Relaxed structures from a DFT study of these cases:
- tetrakis(dimethylamido)hafnium adsorbed on a full inhibitor layer of aniline (bound by aniline → aniline*; 1.8 per nm²) on bare Pt(111)
- the reaction [C6H6N]H* + Hf(NMe2)4 → [C6H6N]Hf(NMe2)3* + HNMe2 (Hf(NMe2)4 = tetrakis(dimethylamido)hafnium) at a full inhibitor layer of aniline (bound by aniline → aniline*; 1.8 per nm²) on bare Pt(111)
- the reaction Hf(NMe2)4 → C8H23HfN4* + H* (by C-H scission; Hf(NMe2)4 = tetrakis(dimethylamido)hafnium) at a full inhibitor layer of aniline (bound by aniline → aniline*; 1.8 per nm²) on bare Pt(111)
- the reaction Hf(NMe2)4 → Hf(NMe2)3* + NMe2* (Hf(NMe2)4 = tetrakis(dimethylamido)hafnium) at a full inhibitor layer of aniline (bound by aniline → aniline*; 1.8 per nm²) on bare Pt(111)
- tetrakis(dimethylamido)hafnium adsorbed on a full inhibitor layer of aniline (bound by aniline → aniline*; 1.8 per nm²), less one molecule per cell, on bare Pt(111)
- the reaction Hf(NMe2)4 → C8H23HfN4* + H* (by C-H scission; Hf(NMe2)4 = tetrakis(dimethylamido)hafnium) at a full inhibitor layer of aniline (bound by aniline → aniline*; 1.8 per nm²), less one molecule per cell, on bare Pt(111)

They can include metastable forms and reference structures, such as a clean host or a free molecule. Learned potentials proposed many of the starting structures, and made any amorphous part.

A slab (C20H38HfN6Pt100), relaxed in r2SCAN+rVV10 with the first 50 atoms held:
165
Lattice="13.878 0 0 -6.939 12.0187 0 0 0 27.5" pbc="T T F"
Pt 0 1.602 6
Pt 2.776 1.602 6
Pt 5.551 1.602 6
Pt 8.327 1.602 6
Pt 11.102 1.602 6
Pt -1.388 4.006 6
Pt 1.388 4.006 6
Pt 4.163 4.006 6
Pt 6.939 4.006 6
Pt 9.715 4.006 6
Pt -2.776 6.41 6
Pt 0 6.41 6
Pt 2.776 6.41 6
Pt 5.551 6.41 6
Pt 8.327 6.41 6
Pt -4.163 8.814 6
Pt -1.388 8.814 6
Pt 1.388 8.814 6
Pt 4.163 8.814 6
Pt 6.939 8.814 6
Pt -5.551 11.217 6
Pt -2.776 11.217 6
Pt 0 11.217 6
Pt 2.776 11.217 6
Pt 5.551 11.217 6
Pt 1.388 0.801 8.266
Pt 4.163 0.801 8.266
Pt 6.939 0.801 8.266
Pt 9.715 0.801 8.266
Pt 12.49 0.801 8.266
Pt 0 3.205 8.266
Pt 2.776 3.205 8.266
Pt 5.551 3.205 8.266
Pt 8.327 3.205 8.266
Pt 11.102 3.205 8.266
Pt -1.388 5.609 8.266
Pt 1.388 5.609 8.266
Pt 4.163 5.609 8.266
Pt 6.939 5.609 8.266
Pt 9.715 5.609 8.266
Pt -2.776 8.012 8.266
Pt 0 8.012 8.266
Pt 2.776 8.012 8.266
Pt 5.551 8.012 8.266
Pt 8.327 8.012 8.266
Pt -4.163 10.416 8.266
Pt -1.388 10.416 8.266
Pt 1.388 10.416 8.266
Pt 4.163 10.416 8.266
Pt 6.939 10.416 8.266
Pt -1.362 2.357 10.518
Pt 1.408 2.365 10.519
Pt 4.17 2.364 10.494
Pt 6.953 2.381 10.46
Pt -2.76 4.822 10.549
Pt 0.024 4.78 10.473
Pt 2.773 4.787 10.47
Pt 5.536 4.806 10.481
Pt 8.344 4.825 10.53
Pt -1.408 7.199 10.529
Pt 1.387 7.225 10.496
Pt 6.956 7.205 10.522
Pt 4.16 7.253 10.517
Pt 0.007 9.595 10.52
Pt 5.538 9.621 10.509
Pt -6.896 11.999 10.508
Pt 11.085 0.021 10.557
Pt 9.753 2.451 10.56
Pt -4.164 7.226 10.55
Pt -5.519 9.626 10.556
Pt -2.804 9.643 10.638
Pt 2.773 9.641 10.558
Pt -1.344 11.939 10.607
Pt -4.113 12.002 10.583
Pt 1.405 12.004 10.561
Pt 5.574 1.593 12.725
Pt 8.316 1.649 12.748
Pt -1.274 3.954 12.732
Pt 6.864 3.95 12.725
Pt 2.775 6.317 12.723
Pt 6.915 8.865 12.745
Pt 1.426 3.962 12.831
Pt 4.152 3.977 12.773
Pt 0.047 6.308 12.782
Pt 5.458 6.393 12.775
Pt 1.352 8.676 12.822
Pt -1.386 8.81 12.764
Pt 5.665 11.264 12.761
Pt 0.087 1.589 12.886
Pt 2.803 1.622 12.885
Pt 11.176 1.685 12.927
Pt 9.705 4.025 12.898
Pt -2.682 6.394 12.869
Pt 8.153 6.375 12.857
Pt 4.157 8.828 12.892
Pt -5.506 11.228 12.92
Pt 2.893 11.339 12.902
Pt -4.168 8.756 12.973
Pt 0.096 11.121 12.974
Pt -2.738 11.258 13.143
H 11.123 1.768 14.475
C 9.587 4.778 14.881
C 8.367 5.594 14.89
C -3.011 6.965 14.924
C 8.391 7.016 14.897
C -4.237 7.784 14.871
C 1.13 9.066 14.906
C 3.641 9.264 14.916
C 0.926 10.534 14.889
C 3.443 10.724 14.92
C 2.156 11.326 14.945
H 5.099 1.693 15.095
C -3.056 5.546 15.06
C 2.424 8.492 15.132
H 6.265 0.379 15.155
H 7.447 5.093 15.176
H 7.496 7.537 15.22
H 7.78 9.853 15.175
H 4.294 11.317 15.231
N -2.727 11.786 15.215
H 9.008 0.336 15.281
Hf 2.17 0.833 15.345
H 2.999 3.825 15.259
H -1.915 3.921 15.258
H -2.125 7.458 15.314
H 0.294 8.485 15.291
H -1.102 5.351 15.426
H 3.41 6.766 15.439
C 5.302 0.712 15.533
H 9.536 3.883 15.501
H 1.74 6.633 15.481
H 4.495 8.922 15.5
N -1.984 4.88 15.598
N 2.535 7.24 15.645
H -4.241 8.618 15.562
H 0.158 10.857 15.587
H 12.882 0.452 15.692
H -1.722 9.962 15.686
H 0.696 4.031 16.028
H -3.459 10.01 16.042
C -2.546 10.589 16.043
N 0.221 2.015 16.124
H 4.531 3.676 16.125
C 12.974 1.428 16.158
C 3.439 3.551 16.225
C 7.607 10.138 16.216
H 6.512 10.209 16.358
N -5.626 11.391 16.521
H 5.37 0.828 16.619
H 12.1 1.872 16.642
N 3.088 2.198 16.602
C 0.338 3.31 16.77
H 7.953 9.33 16.883
H 3.098 4.283 16.978
H -2.341 10.888 17.08
H -0.61 3.645 17.192
H 1.097 3.244 17.549
C 3.585 1.917 17.929
C -5.902 11.73 17.904
H 4.633 2.232 18.04
H 6.89 11.72 18.103
H 1.395 0.707 18.167
H 3.537 0.851 18.166
H -5.442 11.009 18.598
H 3.016 2.457 18.708

A slab (C20H38HfN6Pt100), relaxed in r2SCAN+rVV10 with the first 50 atoms held:
165
Lattice="13.878 0 0 -6.939 12.0187 0 0 0 27.5" pbc="T T F"
Pt 0 1.602 6
Pt 2.776 1.602 6
Pt 5.551 1.602 6
Pt 8.327 1.602 6
Pt 11.102 1.602 6
Pt -1.388 4.006 6
Pt 1.388 4.006 6
Pt 4.163 4.006 6
Pt 6.939 4.006 6
Pt 9.715 4.006 6
Pt -2.776 6.41 6
Pt 0 6.41 6
Pt 2.776 6.41 6
Pt 5.551 6.41 6
Pt 8.327 6.41 6
Pt -4.163 8.814 6
Pt -1.388 8.814 6
Pt 1.388 8.814 6
Pt 4.163 8.814 6
Pt 6.939 8.814 6
Pt -5.551 11.217 6
Pt -2.776 11.217 6
Pt 0 11.217 6
Pt 2.776 11.217 6
Pt 5.551 11.217 6
Pt 1.388 0.801 8.266
Pt 4.163 0.801 8.266
Pt 6.939 0.801 8.266
Pt 9.715 0.801 8.266
Pt 12.49 0.801 8.266
Pt 0 3.205 8.266
Pt 2.776 3.205 8.266
Pt 5.551 3.205 8.266
Pt 8.327 3.205 8.266
Pt 11.102 3.205 8.266
Pt -1.388 5.609 8.266
Pt 1.388 5.609 8.266
Pt 4.163 5.609 8.266
Pt 6.939 5.609 8.266
Pt 9.715 5.609 8.266
Pt -2.776 8.012 8.266
Pt 0 8.012 8.266
Pt 2.776 8.012 8.266
Pt 5.551 8.012 8.266
Pt 8.327 8.012 8.266
Pt -4.163 10.416 8.266
Pt -1.388 10.416 8.266
Pt 1.388 10.416 8.266
Pt 4.163 10.416 8.266
Pt 6.939 10.416 8.266
Pt 11.088 0.028 10.549
Pt -1.362 2.366 10.514
Pt 1.422 2.363 10.517
Pt 4.17 2.357 10.506
Pt 6.953 2.379 10.461
Pt 0.024 4.779 10.474
Pt 2.777 4.784 10.469
Pt 5.535 4.799 10.482
Pt 8.341 4.824 10.53
Pt -1.412 7.195 10.531
Pt 1.385 7.223 10.494
Pt 6.952 7.207 10.516
Pt 4.158 7.252 10.514
Pt 0.009 9.597 10.518
Pt 5.539 9.622 10.504
Pt -6.89 12 10.499
Pt 9.753 2.457 10.564
Pt -2.766 4.828 10.557
Pt -4.167 7.228 10.551
Pt -5.518 9.631 10.551
Pt -2.802 9.638 10.629
Pt 2.774 9.643 10.554
Pt -1.339 11.94 10.611
Pt -4.104 12.003 10.604
Pt 1.409 12.008 10.561
Pt 5.581 1.595 12.736
Pt 6.862 3.948 12.726
Pt -1.286 3.971 12.737
Pt 2.772 6.311 12.721
Pt 6.916 8.873 12.74
Pt 0.074 1.601 12.835
Pt 8.323 1.655 12.753
Pt 1.424 3.961 12.819
Pt 4.146 3.969 12.784
Pt 0.042 6.314 12.78
Pt 5.454 6.387 12.768
Pt 8.148 6.376 12.841
Pt 1.361 8.674 12.813
Pt -1.375 8.81 12.756
Pt 5.667 11.273 12.75
Pt 2.795 1.618 12.939
Pt 11.171 1.696 12.927
Pt 9.703 4.038 12.914
Pt -2.695 6.414 12.893
Pt 4.167 8.823 12.878
Pt -5.51 11.233 12.934
Pt 2.907 11.34 12.891
Pt -4.183 8.775 12.958
Pt 0.127 11.119 12.98
Pt -2.704 11.258 13.127
H 11.166 1.766 14.476
C 9.579 4.824 14.884
C 8.343 5.615 14.881
C -3.07 7.046 14.945
C 8.337 7.037 14.877
C -4.311 7.838 14.868
C 1.187 9.052 14.899
C 3.693 9.261 14.91
C 0.981 10.522 14.888
C 3.492 10.719 14.907
C 2.205 11.319 14.939
H 5.147 1.591 15.117
C -3.078 5.623 15.06
C 2.483 8.485 15.135
H 3.877 3.321 15.244
H 7.431 5.098 15.161
H 7.422 7.539 15.173
H 4.342 11.319 15.203
N -2.57 11.64 15.226
H 9.055 0.328 15.279
H 6.383 0.369 15.259
H -1.921 4.02 15.267
H -2.193 7.555 15.335
H 0.356 8.47 15.293
H 6.94 10.253 15.316
Hf 2.309 0.559 15.364
H 0.616 3.706 15.418
H 3.473 6.761 15.445
H -1.477 9.828 15.424
H 9.545 3.939 15.52
H -1.123 5.451 15.454
H 1.802 6.625 15.489
H -4.366 8.702 15.527
H 4.556 8.923 15.484
C 5.381 0.634 15.586
N -2.003 4.973 15.621
N 2.597 7.235 15.643
H 0.224 10.839 15.596
H 12.94 0.146 15.87
C -2.257 10.395 15.936
N 0.306 1.744 16.004
H -3.142 9.777 15.994
C 13.056 1.181 16.158
C 0.394 3.155 16.345
C 3.782 3.197 16.329
C 7.331 10.189 16.338
H 7.556 9.132 16.545
N -5.369 11.009 16.5
H 12.193 1.712 16.566
H 5.367 0.772 16.674
N 3.061 1.989 16.668
H 3.258 4.089 16.714
H 4.796 3.213 16.763
H -0.533 3.516 16.792
H 1.219 3.317 17.028
H -1.923 10.622 16.956
H 6.534 10.471 17.052
C -4.781 10.74 17.799
H -4.535 9.671 17.908
H -3.858 11.3 17.953
C 2.898 1.909 18.105
H 2.124 1.193 18.388
H 2.604 2.885 18.525
H 3.831 1.624 18.62
H -5.469 10.995 18.622

A slab (C20H38HfN6Pt100), relaxed in r2SCAN+rVV10 with the first 50 atoms held:
165
Lattice="13.878 0 0 -6.939 12.0187 0 0 0 27.5" pbc="T T F"
Pt 0 1.602 6
Pt 2.776 1.602 6
Pt 5.551 1.602 6
Pt 8.327 1.602 6
Pt 11.102 1.602 6
Pt -1.388 4.006 6
Pt 1.388 4.006 6
Pt 4.163 4.006 6
Pt 6.939 4.006 6
Pt 9.715 4.006 6
Pt -2.776 6.41 6
Pt 0 6.41 6
Pt 2.776 6.41 6
Pt 5.551 6.41 6
Pt 8.327 6.41 6
Pt -4.163 8.814 6
Pt -1.388 8.814 6
Pt 1.388 8.814 6
Pt 4.163 8.814 6
Pt 6.939 8.814 6
Pt -5.551 11.217 6
Pt -2.776 11.217 6
Pt 0 11.217 6
Pt 2.776 11.217 6
Pt 5.551 11.217 6
Pt 1.388 0.801 8.266
Pt 4.163 0.801 8.266
Pt 6.939 0.801 8.266
Pt 9.715 0.801 8.266
Pt 12.49 0.801 8.266
Pt 0 3.205 8.266
Pt 2.776 3.205 8.266
Pt 5.551 3.205 8.266
Pt 8.327 3.205 8.266
Pt 11.102 3.205 8.266
Pt -1.388 5.609 8.266
Pt 1.388 5.609 8.266
Pt 4.163 5.609 8.266
Pt 6.939 5.609 8.266
Pt 9.715 5.609 8.266
Pt -2.776 8.012 8.266
Pt 0 8.012 8.266
Pt 2.776 8.012 8.266
Pt 5.551 8.012 8.266
Pt 8.327 8.012 8.266
Pt -4.163 10.416 8.266
Pt -1.388 10.416 8.266
Pt 1.388 10.416 8.266
Pt 4.163 10.416 8.266
Pt 6.939 10.416 8.266
Pt 11.087 0.009 10.523
Pt -1.343 2.379 10.482
Pt 1.433 2.376 10.531
Pt 4.177 2.363 10.517
Pt 6.951 2.376 10.462
Pt 9.742 2.466 10.539
Pt 0.039 4.78 10.485
Pt 2.785 4.78 10.491
Pt 5.533 4.792 10.49
Pt 8.342 4.829 10.533
Pt -1.414 7.199 10.53
Pt 1.386 7.219 10.502
Pt 4.152 7.244 10.517
Pt 6.955 7.206 10.514
Pt -5.52 9.632 10.549
Pt 0.005 9.594 10.522
Pt 5.538 9.61 10.505
Pt -6.889 12.003 10.494
Pt -2.763 4.834 10.554
Pt -4.165 7.233 10.551
Pt -2.806 9.644 10.638
Pt 2.769 9.633 10.56
Pt -1.34 11.938 10.61
Pt -4.107 12.011 10.594
Pt 1.409 12.002 10.559
Pt 5.598 1.578 12.74
Pt 6.888 3.937 12.723
Pt -1.304 3.959 12.741
Pt 2.774 6.34 12.746
Pt 5.483 6.399 12.75
Pt 6.914 8.874 12.743
Pt 5.659 11.272 12.743
Pt 0.064 1.592 12.833
Pt 8.35 1.645 12.753
Pt 11.195 1.67 12.788
Pt 4.19 3.949 12.849
Pt 0.009 6.327 12.773
Pt 8.168 6.362 12.842
Pt 1.353 8.683 12.822
Pt -1.384 8.812 12.768
Pt 2.799 1.598 12.931
Pt 1.387 3.953 12.884
Pt 9.738 4.004 12.926
Pt -2.718 6.414 12.899
Pt 4.162 8.826 12.888
Pt -5.514 11.228 12.923
Pt 2.909 11.344 12.9
Pt -4.198 8.78 12.97
Pt 0.128 11.121 12.987
Pt -2.71 11.246 13.127
H 2.811 4.712 13.738
C 9.61 4.821 14.887
C 8.359 5.588 14.88
C 8.323 7.011 14.879
C -4.342 7.838 14.879
C 1.194 9.071 14.91
C 3.699 9.278 14.925
C 0.987 10.541 14.894
C 3.503 10.737 14.92
C 2.215 11.337 14.947
C -3.062 5.647 15.048
C -3.087 7.07 14.952
H 5.128 1.588 15.108
H -1.873 4.072 15.217
H 7.456 5.053 15.154
H 7.397 7.49 15.178
C 2.489 8.509 15.165
H 4.356 11.328 15.229
N -2.631 11.656 15.221
H 6.334 0.341 15.268
H 9.065 0.346 15.287
H 12.435 0.964 15.338
H -2.217 7.596 15.333
H 0.362 8.493 15.309
H 6.723 10.55 15.281
Hf 2.253 0.605 15.357
H 4.124 3.278 15.447
H -1.099 5.511 15.372
H 9.597 3.942 15.534
H 3.474 6.795 15.526
H -4.418 8.692 15.548
H 4.565 8.94 15.494
H -1.513 9.873 15.51
C 5.337 0.63 15.586
N -1.961 5.018 15.596
H 1.8 6.664 15.569
H 0.231 10.859 15.604
N 2.598 7.274 15.706
N 0.3 1.91 15.928
H 1.417 3.612 15.858
H -3.215 9.784 15.959
C -2.344 10.424 15.96
C 0.467 3.158 16.113
C 12.875 1.361 16.26
H 7.399 9.243 16.262
C 7.166 10.318 16.254
C 3.852 3.149 16.499
H -0.317 3.775 16.548
N -5.528 11.114 16.492
H 5.315 0.774 16.673
N 3.02 1.984 16.707
H 12.208 2.123 16.676
H 3.321 4.067 16.811
H 12.998 0.547 16.974
H 6.408 10.473 17.041
H -2.088 10.664 16.999
H 4.78 3.114 17.094
H -4.694 9.689 17.818
C -4.956 10.759 17.776
H -4.046 11.325 17.985
C 2.509 2.004 18.062
H 1.769 1.221 18.231
H 2.014 2.966 18.284
H -5.663 10.946 18.601
H 3.312 1.882 18.806
